Relaxed point defects in TeAs2Ba4 (Pnma)

Each is one defect in a periodic cell, named by the atoms that it adds and removes. Nearby atoms may have rearranged, and its site needn't be the most stable one. Unless it was free, the lattice is the bulk crystal's, which may come from another functional.

One Te vacancy (As24Ba48Te11), relaxed in r2SCAN+rVV10:
83
Lattice="13.5447 0 0 13.5447 14.6826 0 13.5447 0 16.8028" pbc="T T T"
Ba 8.747 1.224 0.184
Ba 8.753 6.124 0.181
Ba 22.298 11.006 0.181
Ba 12.666 1.224 1.379
Ba 12.67 6.118 1.399
Ba 12.67 11.012 1.399
As 14.948 3.669 1.716
As 14.95 8.565 1.722
As 14.948 13.461 1.716
As 5.924 1.224 1.854
As 19.471 6.119 1.855
As 19.471 11.011 1.855
Te 10.314 3.668 2.583
Te 10.311 8.565 2.583
Te 23.858 13.461 2.583
Ba 16.599 1.224 3.167
Ba 16.601 6.118 3.168
Ba 16.601 11.012 3.168
Ba 6.844 3.67 3.63
Ba 20.383 8.565 3.633
Ba 20.389 13.46 3.63
Ba 13.624 3.67 4.768
Ba 13.625 8.565 4.771
Ba 27.168 13.46 4.768
Ba 9.842 1.224 5.242
Ba 23.382 6.121 5.233
Ba 23.382 11.008 5.233
Te 17.092 3.67 5.818
Te 17.092 8.565 5.82
Te 30.637 13.46 5.818
As 12.715 6.12 6.548
As 26.259 11.01 6.548
As 12.719 1.224 6.555
As 21.737 3.669 6.684
As 21.731 8.565 6.677
As 21.737 13.46 6.684
Ba 19.457 1.224 7.01
Ba 19.455 6.114 7.003
Ba 19.455 11.016 7.003
Ba 15.542 1.224 8.221
Ba 15.546 6.122 8.228
Ba 29.09 11.008 8.228
Ba 11.582 3.7 8.538
Ba 25.127 13.43 8.538
Ba 25.105 8.565 8.563
Ba 21.213 3.669 9.827
Ba 21.201 8.565 9.815
Ba 21.213 13.461 9.827
As 18.928 6.111 10.135
As 18.928 11.019 10.135
As 18.958 1.224 10.153
As 14.399 3.671 10.226
As 27.934 8.565 10.238
As 27.943 13.459 10.226
Te 23.561 6.116 10.98
Te 23.561 11.014 10.98
Ba 17.26 3.663 11.562
Ba 17.261 8.565 11.561
Ba 30.805 13.467 11.562
Ba 13.431 1.224 11.973
Ba 27.013 6.113 12.012
Ba 27.013 11.017 12.012
Ba 20.235 6.116 13.196
Ba 33.78 11.014 13.196
Ba 20.187 1.224 13.255
Ba 24.022 8.565 13.638
Ba 24.001 3.685 13.658
Ba 24.001 13.445 13.658
Te 16.753 1.224 14.226
Te 30.319 6.118 14.216
Te 30.319 11.012 14.216
As 25.667 1.224 15.033
As 21.142 3.681 14.996
As 21.152 8.565 14.969
As 34.686 13.449 14.996
As 25.68 6.117 15.067
As 25.68 11.013 15.067
Ba 27.958 3.67 15.378
Ba 27.962 8.565 15.388
Ba 27.958 13.46 15.378
Ba 31.866 8.565 16.643
Ba 18.307 3.676 16.656
Ba 31.852 13.454 16.656
